Relaxed structures: Im-3m V(110) on Im-3 IrSb3(110)

9 cells of V(110) on 1 of IrSb3(110), with [1-11] along [1-1-1]; the film is strained by +4.0% and +4.0% in the plane and −6.4% along its normal. The learned potential PET-MAD placed the film on the substrate, for up to three pairs of terminations. DFT then relaxed up to 6 Å on each side of the interface, with the rest of the substrate held and the rest of the film rigid, and the same atoms of each slab alone.

The interface (Ir16Sb48V54), relaxed in r2SCAN+rVV10:
118
Lattice="8.0458 0 0 -2.682 7.5857 0 0 0 50.4" pbc="T T F"
Ir 3.998 0.118 6.906
Sb 2.631 2.128 7.528
Sb 4.612 4.264 7.593
Sb 0.064 5.656 7.686
Sb 5.437 0.147 8.923
Sb 6.89 2.585 8.884
Sb -1.616 6.848 9.735
Ir 1.307 1.918 9.817
Ir 4.064 5.663 9.836
Sb 1.706 4.518 9.863
Sb 3.611 1.348 10.92
Sb 5.259 3.674 10.993
Sb 0.048 5.654 11.893
Sb 0.039 1.798 12.139
Sb 3.682 6.95 12.139
Ir 4.023 0 13.145
Ir -1.341 3.793 13.145
Sb 1.682 0.636 14.152
Sb 5.325 5.788 14.152
Sb 5.325 1.924 14.37
Sb 0.039 3.919 15.376
Sb 1.682 6.243 15.376
Ir 1.341 1.896 16.43
Sb 3.682 3.086 16.383
Ir 4.023 5.689 16.43
Sb 7.046 0.707 16.477
Sb -1.682 5.136 17.484
Sb -0.039 7.46 17.484
Sb 5.403 1.869 18.49
Sb 1 3.157 18.708
Sb 2.721 5.591 18.708
Ir 4.023 0 19.715
Ir -1.341 3.793 19.715
Sb 2.643 1.995 20.721
Sb 4.364 4.429 20.721
Sb -0.039 5.717 20.939
Sb 5.403 0.126 21.946
Sb 7.046 2.45 21.946
Ir 1.341 1.896 23
Sb 1.682 4.5 23.047
Ir 4.023 5.689 23
Sb -1.682 6.879 22.952
Sb 3.682 1.343 24.053
Sb 5.325 3.667 24.053
Sb 0.039 5.662 25.059
Sb 0.039 1.798 25.278
Sb 3.682 6.95 25.278
Ir 4.023 0 26.284
Ir -1.341 3.793 26.284
Sb 1.665 0.591 27.258
Sb 5.337 5.802 27.293
Sb 5.368 1.898 27.53
Sb 0.044 3.897 28.491
Sb 1.669 6.246 28.523
Sb 3.544 3.201 29.212
Ir 1.345 1.867 29.458
Ir 4.022 5.725 29.537
Sb 7.029 0.794 29.789
Sb -0.127 7.353 30.735
Sb 6.257 4.952 30.85
Sb 4.366 1.912 31.671
Sb 1.35 2.992 31.846
Sb 2.986 5.808 31.884
Ir 6.806 2.478 32.019
V -1.344 6.963 33.54
V 1.108 7.156 33.503
V -0.604 4.437 33.674
V 4.881 4.396 33.652
V 0.302 1.78 33.941
V 2.924 1.925 33.913
V 2.071 4.505 33.917
V 4.058 7.126 33.881
V 5.645 1.929 34.048
V 5.696 5.697 35.617
V 0.312 5.76 35.641
V 2.111 0.614 35.745
V 3.005 5.737 35.728
V 4.723 0.586 35.793
V 7.475 0.635 35.822
V 1.224 3.215 35.806
V 3.911 3.26 35.778
V 6.617 3.283 35.779
V -0.581 4.468 37.73
V 2.106 4.478 37.744
V 4.788 4.465 37.74
V -1.461 6.964 37.703
V 1.209 6.992 37.719
V 3.891 6.959 37.73
V 0.33 1.936 37.76
V 2.996 1.937 37.756
V 5.668 1.936 37.764
V 2.102 0.664 39.677
V 4.784 0.664 39.677
V 7.465 0.664 39.677
V 1.208 3.192 39.677
V 3.889 3.192 39.677
V 6.571 3.192 39.677
V 0.314 5.721 39.677
V 2.996 5.721 39.677
V 5.677 5.721 39.677
V 0.315 1.92 41.7
V 2.997 1.92 41.7
V 5.679 1.92 41.7
V -0.579 4.448 41.7
V 2.103 4.448 41.7
V 4.785 4.448 41.7
V -1.473 6.977 41.7
V 1.209 6.977 41.7
V 3.891 6.977 41.7
V 2.105 0.65 43.531
V 4.787 0.65 43.531
V 7.469 0.65 43.531
V 1.211 3.179 43.531
V 3.893 3.179 43.531
V 6.575 3.179 43.531
V 0.317 5.707 43.531
V 2.999 5.707 43.531
V 5.681 5.707 43.531

The strained slab of Im-3m V(110) alone (V54), relaxed in r2SCAN+rVV10:
54
Lattice="8.0458 0 0 -2.682 7.5857 0 0 0 23.04" pbc="T T F"
V 0.33 1.916 6.724
V 3.012 1.916 6.724
V 5.694 1.916 6.724
V -0.564 4.444 6.724
V 2.118 4.444 6.724
V 4.8 4.444 6.724
V -1.458 6.973 6.724
V 1.224 6.973 6.724
V 3.906 6.973 6.724
V 2.118 0.652 8.561
V 4.8 0.652 8.561
V 7.482 0.652 8.561
V 1.224 3.181 8.561
V 3.906 3.181 8.561
V 6.588 3.181 8.561
V 0.33 5.709 8.561
V 3.012 5.709 8.561
V 5.694 5.709 8.561
V 0.33 1.917 10.603
V 3.012 1.917 10.603
V 5.694 1.917 10.603
V -0.564 4.445 10.603
V 2.118 4.445 10.603
V 4.8 4.445 10.603
V -1.458 6.974 10.603
V 1.224 6.974 10.603
V 3.906 6.974 10.603
V 2.117 0.651 12.497
V 4.799 0.651 12.497
V 7.481 0.651 12.497
V 1.223 3.179 12.497
V 3.905 3.179 12.497
V 6.587 3.179 12.497
V 0.329 5.708 12.497
V 3.011 5.708 12.497
V 5.693 5.708 12.497
V 0.331 1.907 14.52
V 3.013 1.907 14.52
V 5.695 1.907 14.52
V -0.563 4.435 14.52
V 2.119 4.435 14.52
V 4.801 4.435 14.52
V -1.457 6.964 14.52
V 1.225 6.964 14.52
V 3.907 6.964 14.52
V 2.12 0.637 16.351
V 4.802 0.637 16.351
V 7.484 0.637 16.351
V 1.226 3.166 16.351
V 3.908 3.166 16.351
V 6.59 3.166 16.351
V 0.332 5.694 16.351
V 3.014 5.694 16.351
V 5.696 5.694 16.351
